Relaxed structures: amorphous Hf0.8Zr0.2O1.22N0.52 on 4H-SiC

The learned potential PET-MAD made the insulator by melting and quenching. DFT then relaxed each cell, the stacks only partly.

A periodic stack with two interfaces, and hydrogen caps where the channel is cut (C120H24Hf28N22O49Si120Zr7), relaxed in r2SCAN:
370
Lattice="9.2284 5.328 0 -9.2284 5.328 0 0 0 43.8327" pbc="T T T"
Si 4.589 2.687 0.024
Si -0.009 5.304 0.002
Si 3.086 5.311 0.016
Si -1.559 7.953 0.04
Si 1.49 7.957 0.024
Si 0 10.65 0.015
Si 6.156 5.329 0.051
C 0.001 1.759 0.624
C -4.62 4.399 0.644
C -1.551 4.419 0.604
C 1.548 4.406 0.604
C -6.149 7.061 0.566
C -3.106 7.081 0.608
C 3.061 7.093 0.583
C 6.147 7.097 0.636
C -1.534 9.743 0.609
C 1.536 9.745 0.614
C 4.613 4.44 0.661
C -0.024 7.082 0.661
Si -3.077 1.779 2.514
Si 0.003 1.776 2.505
Si -4.614 4.432 2.515
Si -1.542 4.435 2.499
Si 1.54 4.429 2.498
Si 4.612 4.439 2.532
Si -6.153 7.094 2.49
Si -3.083 7.096 2.509
Si -0.004 7.099 2.53
Si 3.074 7.103 2.501
Si -1.535 9.764 2.515
Si 1.54 9.765 2.511
C -1.538 0.888 3.142
C 1.538 0.888 3.142
C -6.152 3.552 3.142
C -3.076 3.552 3.142
C 0 3.552 3.142
C 3.076 3.552 3.142
C 6.152 3.552 3.142
C -4.614 6.216 3.142
C -1.538 6.216 3.142
C 1.538 6.216 3.142
C 4.614 6.216 3.142
C 0 8.88 3.142
Si -1.538 0.888 5.036
Si 1.538 0.888 5.036
Si -6.152 3.552 5.036
Si -3.076 3.552 5.036
Si 0 3.552 5.036
Si 3.076 3.552 5.036
Si 6.152 3.552 5.036
Si -4.614 6.216 5.036
Si -1.538 6.216 5.036
Si 1.538 6.216 5.036
Si 4.614 6.216 5.036
Si 0 8.88 5.036
C -3.076 1.776 5.666
C 0 1.776 5.666
C 3.076 1.776 5.666
C -7.69 4.44 5.666
C -4.614 4.44 5.666
C -1.538 4.44 5.666
C 1.538 4.44 5.666
C 4.614 4.44 5.666
C 7.69 4.44 5.666
C -3.076 7.104 5.666
C 0 7.104 5.666
C 3.076 7.104 5.666
Si -3.076 1.776 7.554
Si 0 1.776 7.554
Si 3.076 1.776 7.554
Si -7.69 4.44 7.554
Si -4.614 4.44 7.554
Si -1.538 4.44 7.554
Si 1.538 4.44 7.554
Si 4.614 4.44 7.554
Si 7.69 4.44 7.554
Si -3.076 7.104 7.554
Si 0 7.104 7.554
Si 3.076 7.104 7.554
C 0 0 8.178
C -4.614 2.664 8.178
C -1.538 2.664 8.178
C 1.538 2.664 8.178
C 4.614 2.664 8.178
C -6.152 5.328 8.178
C -3.076 5.328 8.178
C 0 5.328 8.178
C 3.076 5.328 8.178
C 6.152 5.328 8.178
C -1.538 7.992 8.178
C 1.538 7.992 8.178
Si 0 0 10.071
Si -4.614 2.664 10.071
Si -1.538 2.664 10.071
Si 1.538 2.664 10.071
Si 4.614 2.664 10.071
Si -6.152 5.328 10.071
Si -3.076 5.328 10.071
Si 0 5.328 10.071
Si 3.076 5.328 10.071
Si 6.152 5.328 10.071
Si -1.538 7.992 10.071
Si 1.538 7.992 10.071
C -3.076 1.776 10.702
C 0 1.776 10.702
C 3.076 1.776 10.702
C -7.69 4.44 10.702
C -4.614 4.44 10.702
C -1.538 4.44 10.702
C 1.538 4.44 10.702
C 4.614 4.44 10.702
C 7.69 4.44 10.702
C -3.076 7.104 10.702
C 0 7.104 10.702
C 3.076 7.104 10.702
H -3.076 1.776 11.772
H 0 1.776 11.772
H 3.076 1.776 11.772
H -7.69 4.44 11.772
H -4.614 4.44 11.772
H -1.538 4.44 11.772
H 1.538 4.44 11.772
H 4.614 4.44 11.772
H 7.69 4.44 11.772
H -3.076 7.104 11.772
H 0 7.104 11.772
H 3.076 7.104 11.772
H -3.076 1.776 15.632
H 0 1.776 15.632
H 3.076 1.776 15.632
H -7.69 4.44 15.632
H -4.614 4.44 15.632
H -1.538 4.44 15.632
H 1.538 4.44 15.632
H 4.614 4.44 15.632
H 7.69 4.44 15.632
H -3.076 7.104 15.632
H 0 7.104 15.632
H 3.076 7.104 15.632
C -3.076 1.776 16.702
C 0 1.776 16.702
C 3.076 1.776 16.702
C -7.69 4.44 16.702
C -4.614 4.44 16.702
C -1.538 4.44 16.702
C 1.538 4.44 16.702
C 4.614 4.44 16.702
C 7.69 4.44 16.702
C -3.076 7.104 16.702
C 0 7.104 16.702
C 3.076 7.104 16.702
Si 0 0 17.333
Si -4.614 2.664 17.333
Si -1.538 2.664 17.333
Si 1.538 2.664 17.333
Si 4.614 2.664 17.333
Si -6.152 5.328 17.333
Si -3.076 5.328 17.333
Si 0 5.328 17.333
Si 3.076 5.328 17.333
Si 6.152 5.328 17.333
Si -1.538 7.992 17.333
Si 1.538 7.992 17.333
C 0 0 19.227
C -4.614 2.664 19.227
C -1.538 2.664 19.227
C 1.538 2.664 19.227
C 4.614 2.664 19.227
C -6.152 5.328 19.227
C -3.076 5.328 19.227
C 0 5.328 19.227
C 3.076 5.328 19.227
C 6.152 5.328 19.227
C -1.538 7.992 19.227
C 1.538 7.992 19.227
Si -3.076 1.776 19.85
Si 0 1.776 19.85
Si 3.076 1.776 19.85
Si -7.69 4.44 19.85
Si -4.614 4.44 19.85
Si -1.538 4.44 19.85
Si 1.538 4.44 19.85
Si 4.614 4.44 19.85
Si 7.69 4.44 19.85
Si -3.076 7.104 19.85
Si 0 7.104 19.85
Si 3.076 7.104 19.85
C -3.076 1.776 21.738
C 0 1.776 21.738
C 3.076 1.776 21.738
C -7.69 4.44 21.738
C -4.614 4.44 21.738
C -1.538 4.44 21.738
C 1.538 4.44 21.738
C 4.614 4.44 21.738
C 7.69 4.44 21.738
C -3.076 7.104 21.738
C 0 7.104 21.738
C 3.076 7.104 21.738
Si -1.538 0.888 22.368
Si 1.538 0.888 22.368
Si -6.152 3.552 22.368
Si -3.076 3.552 22.368
Si 0 3.552 22.368
Si 3.076 3.552 22.368
Si 6.152 3.552 22.368
Si -4.614 6.216 22.368
Si -1.538 6.216 22.368
Si 1.538 6.216 22.368
Si 4.614 6.216 22.368
Si 0 8.88 22.368
C -1.538 0.888 24.262
C 1.538 0.888 24.262
C -6.152 3.552 24.262
C -3.076 3.552 24.262
C 0 3.552 24.262
C 3.076 3.552 24.262
C 6.152 3.552 24.262
C -4.614 6.216 24.262
C -1.538 6.216 24.262
C 1.538 6.216 24.262
C 4.614 6.216 24.262
C 0 8.88 24.262
Si -0.001 1.776 24.9
Si 3.078 1.782 24.882
Si -4.612 4.443 24.881
Si -1.543 4.443 24.906
Si 1.539 4.442 24.87
Si 4.623 4.448 24.896
Si 7.692 4.441 24.91
Si -3.08 7.106 24.904
Si 0.005 7.107 24.906
Si 3.07 7.117 24.878
Si 6.152 7.099 24.891
Si 1.537 9.761 24.892
C 1.55 4.459 26.736
C -3.075 1.78 26.767
C 0.002 1.789 26.81
C 3.078 1.803 26.772
C -7.688 4.444 26.791
C -4.615 4.459 26.757
C -1.547 4.455 26.824
C 4.63 4.485 26.797
C -3.094 7.129 26.808
C 0.005 7.113 26.812
C 3.068 7.155 26.752
C -1.521 9.775 26.813
Si -6.152 5.346 27.331
Si 3.078 5.393 27.319
Si -4.608 2.682 27.355
Si -1.558 2.662 27.394
Si 1.545 2.701 27.403
Si 4.598 2.725 27.382
Si -9.207 5.334 27.413
Si 0.023 5.319 27.376
Si -1.548 7.997 27.429
Si -3.106 5.349 27.469
Si 6.187 5.355 27.501
Si 1.546 8.008 27.493
O 3.033 5.548 28.942
O -1.636 2.599 29.048
O -4.586 2.701 28.988
O 1.595 2.837 29.022
O 0.153 5.296 29.042
O -6.176 5.417 28.993
O 4.526 2.793 29.078
O -9.091 5.337 29.088
O -1.527 7.894 29.072
N -3.256 5.338 29.187
N 6.335 5.351 29.21
N 1.536 8.023 29.28
Hf -4.662 6.413 30.162
Hf -0.099 7.014 30.167
Hf 1.987 4.374 30.274
Hf -2.679 3.778 30.439
Hf -7.503 4.604 30.422
Zr -1.261 0.89 30.462
Zr 3.613 7.224 30.539
Hf 5.543 4.227 30.69
O 3.826 5.154 31.19
O -1.185 2.715 31.538
N -4.228 3.155 31.541
N 0.934 5.665 31.512
O -3.595 7.557 31.513
O -1.843 5.234 31.65
N -6.056 5.776 31.582
O 1.654 3.111 31.783
N -8.853 5.458 31.79
N 6.852 5.164 31.855
N 2.338 8.385 31.852
O -0.728 7.887 31.979
Zr -0.144 4.159 32.604
Hf 1.716 1.314 32.797
Hf -5.382 4.207 32.899
Zr -2.359 6.706 33.06
Hf 1.17 7.089 33.095
Hf -0.993 9.749 33.133
O -3.651 5.39 33.891
N -0.504 5.803 33.968
O 0.757 2.807 34.08
O 2.569 6.422 34.249
O -2.434 8.588 34.226
O 0.475 8.597 34.243
N -6.741 5.517 34.369
O -4.921 3.146 34.575
O 8.616 5.675 34.722
O 4.135 2.921 35.1
O -1.797 3.279 35.062
Hf -0.221 2.242 35.645
Hf -3.457 4.167 35.624
Hf 1.013 9.872 35.691
Zr 5.614 4.024 35.838
Hf 3.406 7.15 35.886
Hf -0.194 5.644 35.99
Hf -6.045 6.796 35.98
O 1.171 1.05 36.565
O 3.88 5.252 36.649
O -4.595 5.616 36.687
O 2.461 8.782 36.707
O -4.019 2.598 36.831
O 1.532 6.452 36.813
N 0.427 3.941 36.914
N -1.936 5.402 37.042
O 6.604 5.443 37.086
O -0.093 8.964 37.221
O -2.901 8.198 37.265
N 3.048 2.557 37.755
Hf 2.303 4.493 37.841
Hf -3.39 6.466 38.074
Hf 6.101 7.011 38.447
Hf 1.4 7.984 38.387
Hf -1.581 9.562 38.632
Hf -0.832 4.6 38.81
N 0.884 5.981 39.318
O -2.819 3.6 39.365
N 7.637 6.079 39.438
O 4.634 6.411 39.525
Hf 2.838 1.978 39.664
N 0.406 3.278 39.665
O -1.859 6.361 39.693
O 2.857 8.806 39.699
O 3.126 4.088 39.816
N -4.649 6.16 39.783
N 0.065 8.755 39.783
O 6.074 3.533 39.865
O -7.846 6.001 39.855
Zr -0.329 1.718 40.821
Hf -4.389 4.086 40.773
Zr 4.858 4.928 40.846
Hf -0.183 7.001 40.91
Hf 1.519 9.691 40.991
Hf 1.474 4.383 41.136
Hf -3.321 7.035 41.155
N 1.521 2.58 42.015
O -6.117 5.024 42.148
N -3.29 5.251 42.084
N 0.061 5.409 42.144
O -1.51 2.551 42.195
O -4.586 2.687 42.16
O 4.624 2.861 42.181
O -9.148 5.343 42.19
O 3.173 5.253 42.18
O -1.631 7.819 42.201
O 1.28 7.985 42.197
O 6.117 5.348 42.26
Si 1.538 2.61 43.734
Si -1.541 2.639 43.817
Si -6.129 5.259 43.807
Si -3.107 5.27 43.793
Si 4.619 7.971 43.803

A periodic stack with two interfaces, and hydrogen caps where the channel is cut (C120H24Hf28N22O49Si120Zr7), relaxed in r2SCAN:
370
Lattice="9.2284 5.328 0 -9.2284 5.328 0 0 0 43.9735" pbc="T T T"
Si 1.531 2.65 0.019
Si 0.028 5.284 0.045
Si 6.141 5.27 0.021
Si -4.604 7.942 0.022
C 0.02 1.738 0.617
C -4.596 4.407 0.591
C -1.518 4.394 0.616
C 1.558 4.414 0.643
C 4.59 4.403 0.614
C -6.155 7.082 0.605
C -3.05 7.09 0.632
C 0.032 7.077 0.604
C 3.109 7.083 0.618
C 6.177 7.07 0.617
C -1.52 9.735 0.6
C 1.559 9.748 0.6
Si -3.071 1.772 2.512
Si 0.003 1.766 2.511
Si -7.687 4.437 2.495
Si -4.612 4.432 2.496
Si -1.537 4.429 2.51
Si 1.544 4.435 2.527
Si 4.607 4.433 2.512
Si -6.155 7.099 2.509
Si -3.068 7.104 2.511
Si 0.004 7.103 2.503
Si 3.082 7.102 2.51
Si -1.532 9.759 2.498
C -1.538 0.888 3.142
C 1.538 0.888 3.142
C -6.152 3.552 3.142
C -3.076 3.552 3.142
C 0 3.552 3.142
C 3.076 3.552 3.142
C 6.152 3.552 3.142
C -4.614 6.216 3.142
C -1.538 6.216 3.142
C 1.538 6.216 3.142
C 4.614 6.216 3.142
C 0 8.88 3.142
Si -1.538 0.888 5.036
Si 1.538 0.888 5.036
Si -6.152 3.552 5.036
Si -3.076 3.552 5.036
Si 0 3.552 5.036
Si 3.076 3.552 5.036
Si 6.152 3.552 5.036
Si -4.614 6.216 5.036
Si -1.538 6.216 5.036
Si 1.538 6.216 5.036
Si 4.614 6.216 5.036
Si 0 8.88 5.036
C -3.076 1.776 5.666
C 0 1.776 5.666
C 3.076 1.776 5.666
C -7.69 4.44 5.666
C -4.614 4.44 5.666
C -1.538 4.44 5.666
C 1.538 4.44 5.666
C 4.614 4.44 5.666
C 7.69 4.44 5.666
C -3.076 7.104 5.666
C 0 7.104 5.666
C 3.076 7.104 5.666
Si -3.076 1.776 7.554
Si 0 1.776 7.554
Si 3.076 1.776 7.554
Si -7.69 4.44 7.554
Si -4.614 4.44 7.554
Si -1.538 4.44 7.554
Si 1.538 4.44 7.554
Si 4.614 4.44 7.554
Si 7.69 4.44 7.554
Si -3.076 7.104 7.554
Si 0 7.104 7.554
Si 3.076 7.104 7.554
C 0 0 8.178
C -4.614 2.664 8.178
C -1.538 2.664 8.178
C 1.538 2.664 8.178
C 4.614 2.664 8.178
C -6.152 5.328 8.178
C -3.076 5.328 8.178
C 0 5.328 8.178
C 3.076 5.328 8.178
C 6.152 5.328 8.178
C -1.538 7.992 8.178
C 1.538 7.992 8.178
Si 0 0 10.071
Si -4.614 2.664 10.071
Si -1.538 2.664 10.071
Si 1.538 2.664 10.071
Si 4.614 2.664 10.071
Si -6.152 5.328 10.071
Si -3.076 5.328 10.071
Si 0 5.328 10.071
Si 3.076 5.328 10.071
Si 6.152 5.328 10.071
Si -1.538 7.992 10.071
Si 1.538 7.992 10.071
C -3.076 1.776 10.702
C 0 1.776 10.702
C 3.076 1.776 10.702
C -7.69 4.44 10.702
C -4.614 4.44 10.702
C -1.538 4.44 10.702
C 1.538 4.44 10.702
C 4.614 4.44 10.702
C 7.69 4.44 10.702
C -3.076 7.104 10.702
C 0 7.104 10.702
C 3.076 7.104 10.702
H -3.076 1.776 11.772
H 0 1.776 11.772
H 3.076 1.776 11.772
H -7.69 4.44 11.772
H -4.614 4.44 11.772
H -1.538 4.44 11.772
H 1.538 4.44 11.772
H 4.614 4.44 11.772
H 7.69 4.44 11.772
H -3.076 7.104 11.772
H 0 7.104 11.772
H 3.076 7.104 11.772
H -3.076 1.776 15.632
H 0 1.776 15.632
H 3.076 1.776 15.632
H -7.69 4.44 15.632
H -4.614 4.44 15.632
H -1.538 4.44 15.632
H 1.538 4.44 15.632
H 4.614 4.44 15.632
H 7.69 4.44 15.632
H -3.076 7.104 15.632
H 0 7.104 15.632
H 3.076 7.104 15.632
C -3.076 1.776 16.702
C 0 1.776 16.702
C 3.076 1.776 16.702
C -7.69 4.44 16.702
C -4.614 4.44 16.702
C -1.538 4.44 16.702
C 1.538 4.44 16.702
C 4.614 4.44 16.702
C 7.69 4.44 16.702
C -3.076 7.104 16.702
C 0 7.104 16.702
C 3.076 7.104 16.702
Si 0 0 17.333
Si -4.614 2.664 17.333
Si -1.538 2.664 17.333
Si 1.538 2.664 17.333
Si 4.614 2.664 17.333
Si -6.152 5.328 17.333
Si -3.076 5.328 17.333
Si 0 5.328 17.333
Si 3.076 5.328 17.333
Si 6.152 5.328 17.333
Si -1.538 7.992 17.333
Si 1.538 7.992 17.333
C 0 0 19.227
C -4.614 2.664 19.227
C -1.538 2.664 19.227
C 1.538 2.664 19.227
C 4.614 2.664 19.227
C -6.152 5.328 19.227
C -3.076 5.328 19.227
C 0 5.328 19.227
C 3.076 5.328 19.227
C 6.152 5.328 19.227
C -1.538 7.992 19.227
C 1.538 7.992 19.227
Si -3.076 1.776 19.85
Si 0 1.776 19.85
Si 3.076 1.776 19.85
Si -7.69 4.44 19.85
Si -4.614 4.44 19.85
Si -1.538 4.44 19.85
Si 1.538 4.44 19.85
Si 4.614 4.44 19.85
Si 7.69 4.44 19.85
Si -3.076 7.104 19.85
Si 0 7.104 19.85
Si 3.076 7.104 19.85
C -3.076 1.776 21.738
C 0 1.776 21.738
C 3.076 1.776 21.738
C -7.69 4.44 21.738
C -4.614 4.44 21.738
C -1.538 4.44 21.738
C 1.538 4.44 21.738
C 4.614 4.44 21.738
C 7.69 4.44 21.738
C -3.076 7.104 21.738
C 0 7.104 21.738
C 3.076 7.104 21.738
Si -1.538 0.888 22.369
Si 1.538 0.888 22.369
Si -6.152 3.552 22.369
Si -3.076 3.552 22.369
Si 0 3.552 22.369
Si 3.076 3.552 22.369
Si 6.152 3.552 22.369
Si -4.614 6.216 22.369
Si -1.538 6.216 22.369
Si 1.538 6.216 22.369
Si 4.614 6.216 22.369
Si 0 8.88 22.369
C -1.538 0.888 24.262
C 1.538 0.888 24.262
C -6.152 3.552 24.262
C -3.076 3.552 24.262
C 0 3.552 24.262
C 3.076 3.552 24.262
C 6.152 3.552 24.262
C -4.614 6.216 24.262
C -1.538 6.216 24.262
C 1.538 6.216 24.262
C 4.614 6.216 24.262
C 0 8.88 24.262
Si -3.086 1.793 24.878
Si 0.005 1.781 24.893
Si 3.07 1.785 24.918
Si -7.687 4.44 24.885
Si -4.613 4.444 24.904
Si -1.538 4.446 24.89
Si 1.537 4.436 24.928
Si 4.603 4.445 24.894
Si 7.69 4.442 24.874
Si -3.084 7.106 24.901
Si -0.007 7.101 24.886
Si 3.076 7.1 24.911
C -3.105 1.841 26.771
C -0.012 1.792 26.785
C 3.049 1.808 26.835
C -7.693 4.45 26.764
C -4.617 4.471 26.794
C -1.539 4.467 26.778
C 4.585 4.479 26.775
C 7.678 4.471 26.76
C -3.099 7.134 26.785
C -0.033 7.119 26.784
C 3.053 7.105 26.813
C 1.521 4.445 26.861
Si -1.54 2.697 27.335
Si 6.127 5.387 27.28
Si 0 0.013 27.388
Si -6.156 5.348 27.373
Si -0.021 5.352 27.413
Si -1.571 8.027 27.354
Si 1.508 8.002 27.384
Si -4.675 2.712 27.463
Si 1.493 2.66 27.537
Si 4.602 2.711 27.454
Si 3.055 5.341 27.515
Si -3.064 5.37 27.48
O 6.151 5.527 28.926
O -1.513 2.719 29.03
O -9.115 5.349 29.003
O -6.141 5.33 29.047
O 1.422 7.933 29.006
O -1.599 8.123 29.027
O -0.088 5.36 29.11
N -4.733 2.767 29.218
N 4.601 2.906 29.16
O 3.008 5.288 29.18
N -2.987 5.399 29.168
N 1.392 2.624 29.328
Hf -3.027 1.973 30.171
Zr 6.125 3.847 30.171
Hf -4.46 4.866 30.284
Hf 3.053 3.535 30.433
Hf -0.165 3.726 30.405
Hf -7.745 5.853 30.37
Hf -0.829 6.875 30.531
Hf 2.707 7.721 30.531
O 6.414 5.68 31.341
O 2.827 1.671 31.532
O -3.785 3.276 31.515
O 4.674 3.754 31.644
N -6.547 4.263 31.557
O 1.391 4.288 31.607
O -1.169 5.181 31.582
N 0.785 7.464 31.584
O -2.103 8.044 31.622
O -1.338 2.603 31.722
N 0.115 0.075 31.859
O 3.191 6.41 31.944
O -3.826 5.78 32.1
Zr 7.682 6.089 32.793
Hf 1.043 9.236 32.84
Hf 1.578 5.927 32.877
Hf -2.483 4.148 32.953
Hf -5.604 5.872 33.113
Zr -3.474 8.284 33.238
O 6.237 4.773 33.894
O -5.084 7.495 34.085
O -2.547 2.136 34.217
O -7.122 5.155 34.263
O 0.809 7.658 34.267
O -4.091 4.609 34.366
O -1.379 4.888 34.402
O 2.618 5.217 34.407
O -0.518 10.323 34.537
O -2.206 7.481 34.65
O 1.29 2.653 35.422
Hf 6.754 5.699 35.642
Zr -0.582 8.279 35.639
Hf 0.976 0.756 35.744
Zr -4.282 3.006 35.781
Hf -2.503 5.694 35.837
Hf 2.41 4.161 35.979
O -0.869 1.21 36.703
N 5.202 6.425 36.707
O 3.319 8.722 36.809
N -2.92 3.931 36.883
N 7.093 4.101 36.917
N -1.092 6.761 37.042
O 0.549 9.546 37.02
O 1.529 5.462 37.079
O -3.934 6.768 37.142
O -6.96 6.155 37.288
O 3.772 3.769 37.525
Hf -6.952 4.202 38.225
Hf -2.58 7.853 38.168
Hf 8.176 5.41 38.366
Hf -5.631 7.218 38.433
Hf 4.724 5.511 38.461
Hf 0.527 6.431 38.455
Hf -2.711 3.281 38.776
O -5.652 5.277 39.399
N 6.421 4.76 39.475
N 1.734 7.92 39.467
N -1.312 1.849 39.611
O -8.669 5.113 39.587
N 5 7.374 39.617
O -1.057 7.58 39.657
O 2.029 2.532 39.826
O -2.775 4.932 39.799
N 0.169 5.014 39.808
O 3.087 5.384 39.776
N -4.061 7.528 39.789
Zr 0.369 1.487 40.91
Hf 1.735 4.301 40.878
Zr 3.147 7.184 40.902
Hf -4.54 5.88 41.072
Hf -1.34 5.868 41.08
Hf 0.306 8.804 41.059
Hf 6.366 6.762 41.161
Hf -3.091 8.803 41.184
N -1.412 7.908 42.141
N 1.688 7.978 42.221
N 0.061 10.58 42.175
O -1.451 2.43 42.29
O 1.404 2.743 42.321
N 6.013 5.166 42.292
O -6.031 5.392 42.302
N -2.965 5.365 42.264
O 2.91 5.396 42.294
O -4.553 7.838 42.329
O 4.739 7.787 42.279
O 0.083 5.188 42.368
Si -6.133 5.304 43.938
Si -1.5 7.954 43.923
Si 1.586 7.971 43.938
Si 0.02 10.616 43.913
Si -1.503 2.61 43.964
Si -3.044 5.31 43.958
Si 3.064 5.32 43.963
Si 4.651 7.95 43.958
